Relaxed surfaces of ZnAl7As8 (F-43m)

Miller indices refer to the conventional cell with roughly a = 11.3 Å. A slab's termination, or an adsorbate's site, needn't be the most stable one. Unless it was free, the lattice is the bulk crystal's, which may come from another functional.

A (110) slab (21 Al, 24 As and 3 Zn atoms), relaxed in r2SCAN with the first 16 atoms held:
48
Lattice="8.0238 0 0 0 11.3473 0 0 0 23.9804" pbc="T T F"
Al 2.017 2.837 11.003
Al 6.007 2.837 11.003
As 0 4.254 10.991
As 4.012 4.26 10.986
Al 1.995 8.51 10.982
Al 6.029 8.51 10.982
As 0 9.933 10.999
As 4.012 9.928 10.994
Zn 0 0 12.999
Al 4.012 0.015 12.999
As 2 1.414 12.999
As 6.024 1.414 12.999
Al 0 5.674 12.999
Al 4.012 5.659 12.999
As 2.007 7.093 12.999
As 6.016 7.093 12.999
As 4.012 4.3 6.724
As 0 4.413 6.78
As 0 10.074 6.773
As 4.012 10.064 6.787
Al 1.995 3.222 7.429
Al 6.028 3.222 7.429
Al 2.001 8.902 7.467
Al 6.022 8.902 7.467
Zn 4.012 5.567 8.833
Al 0 5.645 8.913
Al 0 11.286 8.921
Al 4.012 11.3 8.914
As 2.004 1.382 9.011
As 6.02 1.382 9.011
As 2.03 7.044 9.005
As 5.994 7.044 9.005
As 0 4.177 14.965
As 4.012 4.211 14.97
As 0 9.874 14.981
As 4.012 9.876 14.995
Al 2.019 2.765 15.09
Al 6.005 2.765 15.09
Al 1.992 8.443 15.088
Al 6.032 8.443 15.088
Al 0 0.362 16.518
Al 4.012 0.384 16.54
Al 0 6.023 16.524
Zn 4.012 6.026 16.591
As 2 1.535 17.214
As 6.024 1.535 17.214
As 1.993 7.136 17.16
As 6.031 7.136 17.16

A (110) slab (21 Al, 24 As and 3 Zn atoms), relaxed in r2SCAN:
48
Lattice="8.0238 0 0 0 11.3473 0 0 0 25.9884" pbc="T T F"
As 4.012 4.449 6.702
As 0 4.391 6.753
Al 2.035 3.311 7.425
Al 5.989 3.311 7.425
As 1.986 1.368 8.879
As 6.038 1.368 8.879
Al 0 5.6 8.92
Al 4.012 5.596 8.916
As 2.008 6.962 9.073
As 6.016 6.962 9.073
Zn 0 0.182 9.401
Al 4.012 0.277 9.441
Al 2.023 2.767 11.001
Al 6.001 2.767 11.001
As 0 4.16 10.988
As 4.012 4.171 10.989
Al 1.974 8.398 10.998
Al 6.05 8.398 10.998
As 0 9.812 10.997
As 4.012 9.807 10.997
As 1.997 1.304 12.994
As 6.027 1.304 12.994
Al 0 5.606 12.994
Zn 4.012 5.557 12.994
As 2.032 6.967 12.994
As 5.992 6.967 12.994
Al 0 11.207 12.994
Al 4.012 11.255 12.994
Al 2.023 2.767 14.988
Al 6.001 2.767 14.988
As 0 4.16 15.001
As 4.012 4.171 15
Al 1.974 8.398 14.99
Al 6.05 8.398 14.99
As 0 9.812 14.991
As 4.012 9.807 14.992
Al 4.012 0.277 16.547
Zn 0 0.182 16.588
As 2.008 6.962 16.916
As 6.016 6.962 16.916
As 1.986 1.368 17.109
As 6.038 1.368 17.109
Al 0 5.6 17.068
Al 4.012 5.596 17.072
Al 2.035 3.311 18.563
Al 5.989 3.311 18.563
As 0 4.391 19.235
As 4.012 4.449 19.286

A (331) slab (28 Al, 32 As and 4 Zn atoms), relaxed in r2SCAN with the first 32 atoms held:
64
Lattice="8.0238 0 0 4.0119 17.4874 0 0 0 23.3875" pbc="T T F"
As 2 1.376 9.582
As 6.024 1.376 9.582
As 4.012 10.123 9.579
As 8.024 10.127 9.573
Zn 0 0 9.906
Al 4.012 0.015 9.902
Al 6.029 8.746 9.916
Al 10.019 8.746 9.916
As 4.012 4.608 10.887
As 8.024 4.601 10.884
As 6.019 13.347 10.882
As 10.028 13.347 10.882
Al 2.017 3.219 11.197
Al 6.007 3.219 11.197
Al 4.012 11.965 11.208
Al 8.024 11.95 11.211
As 2.012 7.819 12.185
As 6.011 7.819 12.185
As 4.012 16.57 12.177
As 8.024 16.566 12.183
Zn 4.012 6.443 12.509
Al 8.024 6.457 12.506
Al 6.007 15.189 12.52
Al 10.04 15.189 12.52
As 2.005 2.302 13.485
As 6.019 2.302 13.485
As 4.012 11.044 13.487
As 8.024 11.051 13.491
Al 4.012 0.92 13.811
Al 8.024 0.906 13.814
Al 6.029 9.662 13.8
Al 10.019 9.662 13.8
As 4.012 3.815 6.707
As 6.016 12.546 6.708
As 10.031 12.546 6.708
As 8.024 3.795 6.754
Zn 8.024 11.542 7.619
Al 2.025 2.867 7.679
Al 5.999 2.867 7.679
Al 4.012 11.651 7.667
As 8.024 15.777 8.166
As 2.014 6.883 8.367
As 6.01 6.883 8.367
Al 4.012 5.499 8.509
Al 8.024 5.528 8.497
Al 6.169 14.225 8.463
Al 9.878 14.225 8.463
As 4.012 15.369 8.793
Al 2.03 4.362 14.624
Al 5.994 4.362 14.624
Al 4.012 13.144 14.616
Zn 8.024 13.054 14.69
As 8.024 5.596 14.932
As 6.038 14.341 14.922
As 10.01 14.341 14.922
As 4.012 5.53 15.12
Al 4.012 7.808 15.869
Al 8.024 7.849 15.871
Al 5.994 16.559 15.872
Al 10.053 16.559 15.872
As 4.012 0.313 16.229
As 6.007 9.07 16.237
As 10.041 9.07 16.237
As 8.024 0.37 16.252

A (311) slab (21 Al, 24 As and 3 Zn atoms), relaxed in r2SCAN with the first 16 atoms held:
48
Lattice="8.0238 0 0 -4.0119 13.3059 0 0 0 22.9388" pbc="T T F"
Al 1.995 0.614 10.41
Al 6.029 0.614 10.41
Zn 0 7.258 10.405
Al 4.012 7.264 10.391
As 0 4.846 10.831
As 4.012 4.839 10.834
As -2.005 11.492 10.832
As 2.005 11.492 10.832
Al 1.995 4.224 12.111
Al 6.029 4.224 12.111
Al 0 10.88 12.129
Al 4.012 10.887 12.116
As 2.012 1.813 12.547
As 6.011 1.813 12.547
As 0 8.464 12.537
As 4.012 8.466 12.544
As 2 4.052 7.145
As 0 10.617 7.129
As 4.009 10.609 7.056
As 6.024 4.046 7.155
Al -1.353 6.227 7.737
Zn 4.024 12.8 7.662
Al 1.351 6.224 7.751
Al -0.011 12.718 7.977
Al 4.009 3.898 8.543
Al 0.004 3.665 8.614
Al -2.083 10.324 8.572
Al 2.079 10.329 8.577
As 0.004 1.27 9.136
As 4.008 1.393 9.18
As -2.033 7.965 9.175
As 2.033 7.967 9.179
Al -0.047 1.384 13.844
Zn 4.054 1.31 13.938
Al 2.051 7.904 13.905
Al -2.039 8.038 13.879
As 6.024 5.602 14.197
As 4.004 12.245 14.211
As 2.051 5.371 14.359
As -0.01 12.054 14.36
Al 4.183 4.349 15.123
Al -0.098 4.421 15.065
Al -2.114 11.048 15.078
Al 2.096 11.031 15.067
As -0.671 2.348 16.092
As 4.829 2.299 16.144
As 2.743 8.96 16.092
As 5.273 8.98 16.106

A (211) slab (35 Al, 40 As and 5 Zn atoms), relaxed in r2SCAN with the first 32 atoms held:
80
Lattice="8.0238 0 0 0 19.6542 0 0 0 24.3817" pbc="T T F"
Al 1.995 0.009 10.463
Al 6.029 0.009 10.463
As 2 7.368 10.46
As 6.024 7.368 10.46
Al 2.017 9.818 10.451
Al 6.007 9.818 10.451
As 2.007 17.198 10.456
As 6.016 17.198 10.456
As 0 4.102 11.615
As 4.012 4.095 11.616
Zn 0 6.551 11.615
Al 4.012 6.56 11.603
As 0 13.92 11.615
As 4.012 13.919 11.608
Al 0 16.378 11.615
Al 4.012 16.37 11.627
As 2.012 0.816 12.777
As 6.011 0.816 12.777
Al 1.995 3.267 12.767
Al 6.029 3.267 12.767
As 2.005 10.647 12.772
As 6.019 10.647 12.772
Al 2.017 13.111 12.779
Al 6.007 13.111 12.779
Al 0 0.009 13.919
Zn 4.012 0 13.931
As 0 7.368 13.924
As 4.012 7.369 13.931
Al 0 9.818 13.943
Al 4.012 9.827 13.931
As 0 17.198 13.933
As 4.012 17.205 13.931
As 0 16.969 6.626
As 0 7.05 6.659
As 4.012 16.895 6.667
As 4.012 7.21 6.796
Zn 0 18.983 7.675
As 1.977 3.904 7.944
As 6.047 3.904 7.944
Al 0 8.973 7.857
As 2.01 13.856 7.934
As 6.014 13.856 7.934
Al 4.012 18.807 7.865
Al 2.027 6.296 7.981
Al 5.997 6.296 7.981
Al 1.929 16.275 8.035
Al 6.095 16.275 8.035
Al 4.012 8.323 8.83
Al 4.012 3.477 9.142
Al 0 3.378 9.222
Zn 4.012 13.257 9.179
Al 0 13.362 9.156
As 4.012 10.668 9.32
As 0 0.905 9.385
As 4.012 0.931 9.395
As 0 10.762 9.375
Al 1.966 16.442 15.124
Al 6.058 16.442 15.124
As 2.074 4.165 15.155
As 5.95 4.165 15.155
Al 2.058 6.684 15.172
Al 5.966 6.684 15.172
As 1.92 13.966 15.157
As 6.103 13.966 15.157
Al 0 3.169 15.674
Al 4.012 13.072 15.689
Al 4.012 2.905 15.808
Zn 0 12.809 15.935
As 0 0.909 16.331
As 4.012 10.759 16.312
As 0 10.461 16.444
As 4.012 0.66 16.606
Al 2.121 9.401 16.91
Al 5.903 9.401 16.91
Al 1.895 19.202 16.872
Al 6.129 19.202 16.872
As 1.27 17.012 17.522
As 6.754 17.012 17.522
As 2.746 7.203 17.563
As 5.277 7.203 17.563
